Relaxed structures from a DFT study of the gas-phase reaction Hf(CH3)2Cp2 + Si(OH)(NH2)3 → Hf(OSi(NH2)3)(CH3)Cp2 + CH4; second reactant: a molecular model of a silanol on nitride, surface modeled: silicon nitride

They can include metastable forms and fragments. Learned potentials proposed many of the starting structures.

A free molecule (11 C, 19 H, 1 Hf, 3 N, 1 O and 1 Si atoms, singlet), relaxed in ωB97X-D3(BJ):
36
pbc="F F F"
Hf -0.658 0.399 -0.12
C -1.827 -1.427 -0.775
H -2.711 -1.208 -1.399
H -2.185 -1.991 0.104
H -1.183 -2.104 -1.363
C 1.257 1.379 -1.412
H 2.18 1.533 -0.855
C 0.89 0.189 -2.09
H 1.468 -0.735 -2.129
C -0.402 0.38 -2.639
H -0.966 -0.352 -3.213
C -0.841 1.68 -2.292
H -1.796 2.127 -2.568
C 0.189 2.301 -1.535
H 0.164 3.31 -1.126
C -1.243 2.349 1.343
H -0.587 3.219 1.339
C -2.378 2.147 0.506
H -2.734 2.83 -0.264
C -2.951 0.903 0.844
H -3.82 0.446 0.372
C -2.184 0.338 1.9
H -2.353 -0.634 2.363
C -1.147 1.239 2.219
H -0.362 1.075 2.956
N 2.369 -1.842 2.531
H 1.587 -1.962 3.156
H 3.146 -2.427 2.794
Si 2.064 -1.488 0.875
N 1.735 -2.749 -0.258
H 0.785 -3.085 -0.325
H 2.392 -3.507 -0.367
N 3.536 -0.815 0.317
H 3.756 -0.746 -0.662
H 4.086 -0.199 0.891
O 0.724 -0.572 0.884
